Relaxed structures: amorphous Al75Hf10Zr10Si5 oxide

A learned potential made each cell by melting and quenching, and DFT then relaxed it at 0 K.

A cell of the glass, with its volume free (Al28Hf4O62Si2Zr4), relaxed in r2SCAN+rVV10:
100
Lattice="10.5757 0 0 0 10.5757 0 0 0 10.5757" pbc="T T T"
O 6.589 3.586 0.051
O 4.447 4.798 0.418
Al 6.477 5.306 0.373
Al 10.505 8.853 0.388
Hf 9.947 5.327 0.62
Zr 7.814 10.275 0.609
O 3.799 2.376 0.68
O 10.164 3.38 0.709
O 0.287 7.196 0.8
O 7.104 8.264 0.843
O 1.644 9.32 0.923
Al 4.209 0.686 1.004
O 5.927 0.438 1.433
Al 2.003 7.285 1.368
O 9.503 9.631 1.626
Zr 3.263 4.063 2.016
O 1.84 5.527 2.113
O 6.609 5.873 2.065
Si 6.721 7.52 2.234
O 8.199 0.962 2.468
O 3.602 10.529 2.511
O 9.834 5.612 2.579
O 5.277 8.088 2.736
O 0.792 0.587 2.805
Al 1.959 9.832 2.754
Al 6.559 1.249 2.933
O 2.635 7.987 2.857
Al 9.707 0.215 2.958
O 5.984 2.857 3.083
O 4.383 5.233 3.231
O 7.906 7.85 3.23
O 2.658 2.946 3.425
Al 4.773 9.603 3.454
Al 0.836 5.749 3.632
Al 8.903 6.565 3.793
Hf 6.222 4.577 3.942
O 10.529 7.3 4.144
O 5.971 0.101 4.195
O 8.18 4.868 4.234
Hf 3.937 6.911 4.297
O 0.399 4.169 4.454
O 1.679 9.576 4.647
O 9.502 10.194 4.649
O 6.058 6.583 4.794
O 2.142 6.172 4.877
Al 0.109 8.855 4.965
O 4.21 8.903 5.009
Zr 1.809 2.732 5.203
Al 9.407 4.062 5.215
O 3.308 1.411 5.536
O 8.779 2.468 5.467
O 8.526 6.883 5.603
O 6.134 3.763 5.881
Al 9.254 0.774 6.015
O 4.18 5.587 6.014
Si 6.974 7.154 6.026
Al 6.149 10.215 5.973
O 0.541 1.435 6.127
Zr 2.936 10.248 6.151
O 6.848 8.699 6.338
O 7.352 0.818 6.431
Al 7.311 2.583 6.507
Al 2.505 5.694 6.622
O 10.515 8.426 6.606
O 9.672 4.827 6.784
Al 9.848 6.68 6.805
O 1.915 3.98 6.858
Al 5.428 4.924 7.094
O 4.821 10.353 7.19
O 0.931 6.28 7.367
O 6.555 6.319 7.382
O 9.699 0.096 7.644
Al 0.442 4.383 7.936
O 2.075 0.024 7.966
Al 0.596 1.086 7.955
O 7.65 3.206 8.042
O 3.154 6.474 8.154
O 8.975 7.391 8.179
Al 9.916 8.98 8.2
O 0.125 2.717 8.56
O 4.689 4.338 8.593
Al 5.184 0.01 8.899
Al 1.59 6.818 9.046
O 0.911 8.571 9.19
O 5.629 1.681 9.315
Hf 7.364 7.647 9.36
O 6.564 9.596 9.36
Al 7.274 2.44 9.489
O 0.652 5.29 9.526
Al 4.103 5.952 9.589
Al 2.005 10.042 9.764
O 0.664 0.671 9.895
O 5.731 6.586 9.888
O 9.072 9.11 9.862
Al 4.869 3.235 10.042
O 3.779 10.378 10.064
O 8.509 1.394 10.175
Al 10.2 2.08 10.186
O 8.155 5.908 10.44
O 2.812 6.902 10.457

A cell of the glass, with its volume free (Al28Hf3O60Si2Zr4), relaxed in r2SCAN+rVV10:
97
Lattice="10.2448 0 0 0 10.2448 0 0 0 10.2448" pbc="T T T"
Al 0.08 1.867 0.055
O 4.854 6.141 0.168
Al 0.493 6.233 0.471
O 1.889 5.2 0.562
O 7.378 5.27 0.886
O 5.49 3.573 1.043
O 8.311 9.565 1.013
Si 6.357 6.529 1.062
O 2.794 8.364 1.229
Zr 3.763 4.936 1.538
Al 4.129 9.635 1.48
O 0.151 1.333 1.667
O 7.89 2.321 1.734
Al 7.346 0.599 1.837
O 5.586 0.58 1.926
Al 6.958 3.897 1.932
O 9.932 6.666 1.951
O 7.153 7.622 2.205
O 3.049 0.604 2.318
O 5.373 6.076 2.438
Al 1.338 0.505 2.63
Hf 9.106 8.488 2.623
O 0.377 4.115 2.916
O 0.806 9.089 2.873
O 3.171 3.498 2.999
O 4.568 8.566 2.964
Zr 9.417 2.516 3.221
O 2.584 6.019 3.17
Zr 4.525 1.921 3.279
O 8.166 4.527 3.346
O 8.244 0.17 3.359
O 5.914 3.498 3.447
Al 9.604 5.619 3.397
Zr 2.644 7.991 3.466
Al 5.948 7.534 3.554
Al 1.876 4.491 3.86
O 0.748 1.387 4.035
O 9.028 7.245 4.185
Al 6.747 4.579 4.491
O 5.818 1.352 4.835
O 6.37 6.276 4.792
O 3.324 1.236 4.941
O 0.415 5.561 4.926
O 6.543 8.78 4.855
O 8.548 2.367 5.012
O 1.486 8.001 5.243
Hf 7.534 0.308 5.285
Al 1.732 1.826 5.383
O 1.725 3.558 5.375
O 3.878 8.113 5.49
Al 10.142 7.223 5.599
O 9.198 9.497 5.946
Al 4.606 1.43 6.194
O 7.326 4.514 6.157
O 3.165 5.619 6.18
Al 5.391 8.561 6.189
O 4.455 3.219 6.346
Al 7.242 6.332 6.37
Al 1.067 4.795 6.544
Al 2.662 7.319 6.578
Al 8.364 3.158 6.665
O 8.846 6.838 6.834
O 1.024 1.311 6.9
O 5.617 10.15 6.93
O 8.025 1.338 7.107
Si 3.738 4.419 7.112
O 1.001 6.614 7.193
O 9.842 4.027 7.259
O 6.014 7.259 7.284
Hf 9.793 0.035 7.634
O 3.702 1.06 7.693
O 2.251 4.13 7.905
O 4.872 4.92 8.234
Al 2.136 0.959 8.26
O 3.476 7.59 8.293
Al 9.973 7.186 8.365
O 1.44 9.633 8.519
O 7.776 3.409 8.559
Al 5.063 0.385 8.711
O 9.031 8.683 8.653
Al 7.439 1.657 8.807
Al 5.053 6.758 8.751
O 5.683 2.089 8.875
Al 9.186 4.313 8.931
O 6.752 0.037 9.302
O 9.143 1.152 9.283
O 9.446 5.922 9.454
O 1.691 1.891 9.627
Al 5.14 3.587 9.555
Al 2.497 8.497 9.645
Al 1.878 3.749 9.661
O 0.976 7.548 9.702
Al 7.684 8.901 9.75
O 6.593 7.538 9.913
O 4.043 9.764 9.89
O 0.042 3.599 10.067
O 3.516 3.587 10.149

A cell of the glass, with its volume free (Al28Hf4O60Si2Zr3), relaxed in r2SCAN+rVV10:
97
Lattice="10.259 0 0 0 10.259 0 0 0 10.259" pbc="T T T"
O 6.754 3.193 0.156
Al 3.215 1.536 0.256
Al 3.165 5.708 0.582
O 4.808 0.571 0.711
Al 9.763 7.879 0.697
Al 5.989 4.767 0.846
O 3.163 7.448 0.799
O 7.433 0.639 0.919
O 0.468 6.34 1.16
O 0.161 1.09 1.413
Al 6.684 7.721 1.375
Al 9.867 4.822 1.531
O 0.791 8.794 1.637
O 3.092 2.334 1.809
O 5.686 6.367 1.791
Al 8.748 1.137 1.958
O 8.399 7.814 1.957
Al 5.011 0.028 2.341
O 2.818 5.296 2.298
O 5.712 4.063 2.472
Hf 1.93 7.369 2.552
O 6.261 9.002 2.57
O 8.558 5.145 2.702
O 8.156 2.522 2.771
O 0.322 3.785 2.77
O 3.467 9.722 2.802
Al 0.777 10.213 2.781
Zr 2.226 3.235 3.241
O 9.173 10.176 3.236
Al 6.491 2.829 3.387
Al 7.865 8.986 3.426
O 5.745 1.232 3.476
Hf 4.775 5.633 3.621
O 3.605 7.355 3.738
O 1.302 1.366 3.862
Al 8.98 3.623 3.929
Al 9.006 6.362 3.874
O 0.443 6.832 3.962
O 1.473 9.048 4.087
O 4.029 3.805 4.357
Al 3.269 9.102 4.454
O 8.038 7.63 4.599
O 7.25 3.327 4.893
O 6.326 5.76 4.914
Al 5.767 0.537 5.107
O 7.265 9.827 5.052
O 1.709 4.259 5.202
O 8.984 5.131 5.233
O 4.084 0.164 5.367
O 9.854 2.888 5.379
Al 0.909 7.862 5.452
Zr 0.397 1.103 5.668
Al 3.288 4.338 5.873
O 3.904 5.918 5.936
Al 6.791 7.256 5.907
O 9.952 9.184 5.914
O 5.268 8.092 6.002
O 2.641 8.217 6.037
Al 0.245 4.6 6.074
Al 7.355 4.659 6.076
Si 8.392 9.526 6.286
O 5.866 1.6 6.482
O 0.597 6.462 6.572
Si 3.948 7.38 6.63
O 8.651 0.825 6.694
O 1.898 1.271 6.812
Zr 3.878 1.269 7.243
O 7.232 6.093 7.213
O 3.607 3.489 7.317
O 7.703 8.484 7.297
Al 7.37 1.827 7.366
O 7.657 3.549 7.662
O 0.28 4.278 7.807
O 3.958 7.267 8.228
O 4.122 9.955 8.276
Hf 0.686 6.294 8.56
O 6.95 0.86 8.781
Al 7.534 6.998 8.756
O 1.353 8.124 8.829
O 9.979 1.576 8.942
Al 3.451 3.805 9.044
Al 0.458 3.109 9.122
O 4.456 2.208 9.257
Al 7.89 4.062 9.386
O 2.234 5.291 9.384
O 9.22 6.925 9.366
Hf 3.106 8.683 9.428
O 2.095 2.792 9.66
Al 7.721 9.861 9.76
O 7.104 5.584 9.862
O 6.854 8.28 9.926
Al 0.395 0.411 10.037
O 9.393 9.402 9.982
O 2.154 0.164 10.083
Al 6.009 1.609 10.134
O 9.521 4.039 10.205
O 4.451 4.704 10.233

A cell of the glass, with its volume free (Al28Hf4O62Si2Zr4), relaxed in r2SCAN+rVV10:
100
Lattice="10.4736 0 0 0 10.4736 0 0 0 10.4736" pbc="T T T"
Al 2.208 9.308 0.194
Zr 1.932 5.734 0.341
O 2.938 7.719 0.529
O 5.152 1.604 0.648
O 0.115 1.676 0.83
Al 3.394 1.837 0.901
O 8.842 8.084 0.884
O 6.928 10.398 0.934
O 2.643 0.281 1.159
Al 4.461 7.174 1.175
O 3.798 5.507 1.448
O 0.927 9.085 1.448
Al 0.006 7.643 1.496
O 6.638 5.742 1.706
Al 8.036 9.386 1.78
Al 6.232 1.385 2.042
O 7.808 2.263 2.012
O 0.628 6.205 2.226
O 3.051 2.845 2.311
Al 4.169 4.177 2.523
Hf 9.675 1.77 2.59
O 5.241 7.923 2.558
O 9.238 10.32 2.598
O 5.671 3.187 2.732
Hf 7.684 4.207 2.692
Al 1.61 10.144 2.677
O 9.727 3.823 3
Al 6.819 7.069 3.143
O 5.605 0.402 3.317
O 7.651 8.624 3.323
O 1.061 1.213 3.355
O 8.358 6.025 3.475
Al 0.211 5.237 3.625
Al 4.793 9.382 3.649
O 3.005 9.567 3.619
O 1.788 4.486 4.044
O 0.495 9.151 4.104
O 4.408 4.665 4.221
Hf 2.058 2.567 4.373
O 8.918 1.392 4.605
Al 5.47 3.184 4.608
O 7.254 3.717 4.572
O 2.309 6.966 4.619
Zr 9.079 9.723 4.712
Al 2.042 8.62 4.819
O 6.484 6.61 4.872
O 3.907 2.292 5.048
Al 3.067 5.505 5.067
O 10.114 5.701 5.232
O 4.899 8.612 5.211
Al 8.343 6.262 5.312
Al 7.9 2.408 5.599
O 8.697 7.966 5.83
Si 5.45 7.304 5.938
O 0.978 2.517 6.026
O 6.189 2.131 6.071
O 4.249 6.263 6.327
O 7.608 10.197 6.32
O 2.029 9.329 6.418
O 2.184 5 6.627
Al 4.32 1.932 6.724
O 7.938 5.305 6.734
Al 0.512 5.693 6.731
O 10.2 10.352 6.741
O 4.809 0.216 6.909
Al 10.34 1.606 7.061
O 8.741 2.476 7.132
Al 6.471 0.575 7.317
O 6.312 7.664 7.319
Al 7.861 8.709 7.298
O 1.133 7.205 7.406
O 2.781 1.524 7.624
O 4.323 3.456 7.64
Al 2.91 6.575 7.593
Al 0.502 8.938 7.607
Hf 3.168 10.015 7.865
O 10.376 4.688 8.007
O 3.798 8.016 8.083
Zr 2.19 3.477 8.272
Zr 8.409 4.3 8.311
O 9.311 8.444 8.355
O 0.487 2.11 8.697
O 6.736 9.63 8.685
O 6.125 1.628 8.757
Al 5.368 8.348 8.831
O 2.796 5.51 9.037
O 1.517 9.538 9.05
Al 5.109 3.063 9.215
O 6.271 4.3 9.6
O 8.137 6.099 9.552
O 4.421 9.816 9.64
Al 9.251 7.397 9.725
O 3.438 2.873 9.918
Al 5.914 0.311 10.003
Si 10.444 2.75 10.134
O 8.984 3.387 10.095
O 5.576 7.213 10.218
O 1.129 3.922 10.329
O 0.377 6.963 10.301
Al 6.628 5.8 10.379

A cell of the glass, with its volume free (Al28Hf4O60SiZr4), relaxed in r2SCAN+rVV10:
97
Lattice="10.3087 0 0 0 10.3087 0 0 0 10.3087" pbc="T T T"
Al 5.184 1.724 0.195
O 6.439 0.429 0.442
Al 4.604 4.41 0.408
O 8.335 5.635 0.435
O 8.379 2.397 0.645
O 2.868 7.264 0.597
O 9.338 10.177 0.661
Al 4.788 7.493 0.797
O 1.774 9.738 0.892
Al 3.482 10.177 0.941
O 5.841 3.236 0.973
O 3.039 4.031 1.366
O 4.576 5.848 1.405
Al 7.894 0.697 1.46
Al 0.449 0.373 1.578
O 0.811 5.578 1.568
Al 2.742 5.798 1.64
O 4.069 1.365 1.671
O 6.465 7.449 1.744
O 1.075 1.963 1.79
Al 7.39 3.318 1.773
O 4.403 8.972 1.759
Al 7.774 6.312 1.98
Zr 2.726 2.488 2.599
O 7.497 1.913 2.825
O 7.457 4.75 2.837
O 7.731 9.722 2.769
O 9.132 7.006 2.854
O 10.229 0.063 3.218
Al 0.51 6.333 3.193
Zr 5.893 8.869 3.196
O 2.43 6.233 3.296
O 0.812 7.938 4.029
Zr 9.17 8.724 4.047
O 2.489 0.78 4.154
O 5.54 0.362 4.316
Al 6.827 1.535 4.384
O 3.071 3.389 4.438
O 4.213 8.393 4.524
Al 0.769 0.792 4.585
Al 6.932 4.624 4.567
O 7.1 8.173 4.6
O 5.993 3.072 4.716
O 0.378 5.339 4.72
O 0.46 2.582 4.862
O 5.673 5.735 4.912
Hf 2.541 7.322 4.964
Al 1.607 4.118 5.201
Hf 3.882 10.263 5.467
O 8.123 1.461 5.569
Al 4.445 3.245 5.585
O 8.423 4.441 5.609
Al 9.198 2.85 5.714
O 2.848 5.391 5.802
O 9.021 7.452 5.839
O 10.165 10.049 5.758
O 2.309 9.155 6.072
Al 9.774 5.936 6.291
Al 7.4 7.94 6.282
O 3.944 1.783 6.486
Al 5.083 5.921 6.524
O 1.053 6.993 6.756
O 1.109 4.147 6.997
O 4.981 4.199 6.993
O 7.448 9.532 6.978
Al 8.916 0.334 7.071
O 6.519 6.758 7.213
Al 0.967 8.809 7.17
O 9.79 2.157 7.283
O 3.79 6.884 7.326
O 4.758 9.634 7.296
Al 2.247 5.82 7.452
Si 0.774 2.886 8.028
O 9.256 5.858 8.087
O 9.992 9.503 8.143
Al 3.899 8.401 8.216
Al 3.74 1.706 8.331
O 1.975 1.898 8.271
O 5.714 1.709 8.497
Al 5.77 3.573 8.471
O 7.524 3.816 8.556
O 2.197 8.68 8.592
O 8.147 0.878 8.659
Hf 6.363 9.974 8.73
Hf 7.408 6.105 8.963
O 1.846 5.526 9.109
Al 8.562 2.537 9.201
O 10.24 3.411 9.337
O 7.692 8.221 9.338
O 5.618 5.216 9.385
O 4.175 3.132 9.454
O 5.081 8.256 9.508
Al 9.242 8.968 9.645
O 3.982 0.46 9.66
Zr 0.097 5.489 9.978
O 0.047 7.659 10.139
Al 1.674 8.256 10.206

A cell of the glass, with its volume free (Al28Hf3O60Si2Zr4), relaxed in r2SCAN+rVV10:
97
Lattice="10.3585 0 0 0 10.3585 0 0 0 10.3585" pbc="T T T"
O 8.453 8.186 0.209
O 6.673 0.045 0.438
O 2.668 8.736 0.408
Al 1.917 2.779 0.517
O 5.774 3.443 0.682
O 8.717 5.837 0.898
Al 4.152 7.857 0.899
Al 9.895 7.242 1.063
O 8.915 0.814 1.157
O 1.468 1.114 1.305
Hf 7.143 2.044 1.298
O 0.335 3.409 1.332
Al 5.117 4.988 1.316
O 3.659 6.135 1.275
O 3.182 3.273 1.655
Al 9.616 4.715 1.943
O 0.614 6.007 2.023
O 10.326 8.666 2.016
Zr 1.778 9.553 2.045
Al 6.253 9.778 2.092
O 8.341 3.352 2.241
O 4.947 8.628 2.274
Hf 10.147 1.78 2.406
Al 2.311 6.152 2.572
O 5.928 1.068 2.67
O 5.975 5.195 2.768
O 7.571 9.031 2.874
O 2.622 7.795 3.085
Si 2.879 3.346 3.242
O 0.604 0.127 3.597
Al 7.197 4.381 3.642
O 2.973 4.906 3.617
O 1.399 2.697 3.717
O 8.861 5.173 3.69
O 3.034 10.137 3.654
Al 4.065 8.696 3.835
Hf 9.181 9.352 3.809
O 8.874 1.264 3.924
O 3.773 2.305 4.148
Al 5.425 1.505 4.412
O 6.698 2.856 4.4
O 9.672 7.599 4.535
Zr 2.04 1.06 4.849
Si 9.662 6.038 4.84
O 5.28 10.019 4.842
O 0.769 5.431 5.024
O 4.527 7.551 5.15
O 6.451 5.098 5.464
Al 9.066 1.264 5.649
Al 4.788 5.863 5.696
O 8.601 9.943 5.797
Al 5.466 8.803 6.122
O 0.385 1.032 6.161
O 5.261 2.221 6.246
Al 6.685 3.294 6.17
O 3.557 4.775 6.23
O 8.829 5.796 6.244
Al 1.828 4.961 6.289
O 7.026 7.966 6.354
O 8.276 2.485 6.583
O 2.83 0.968 6.727
Al 7.126 6.202 6.867
O 1.668 3.372 7.07
Al 8.264 8.923 7.165
O 5.401 6.339 7.333
Zr 3.738 2.615 7.525
O 9.721 7.979 7.575
O 4.768 9.34 7.64
O 1.121 5.9 7.675
Al 9.603 6.158 7.842
O 6.838 3.921 7.894
Zr 1.123 0.815 8.095
O 1.952 9.158 8.202
Al 8.49 3.051 8.311
Al 0.706 3.658 8.53
O 9.528 4.512 8.506
O 7.89 6.477 8.476
O 7.521 9.825 8.513
O 10.084 2.179 8.633
Al 4.823 5.794 8.843
Al 0.448 8.51 8.825
Al 3.541 8.64 8.806
O 5.136 1.497 8.853
O 4.444 4.085 8.873
O 3.364 6.811 8.99
Al 5.806 10.149 9.072
O 2.325 1.989 9.23
Al 5.938 3.066 9.277
Al 1.833 6.015 9.331
O 10.12 10.013 9.329
O 7.586 2.357 9.678
O 1.716 4.359 9.809
O 0.548 7.11 9.889
O 4.976 8.722 9.925
Al 7.574 6.667 10.179
Al 8.459 9.965 10.162
O 5.866 6.082 10.308
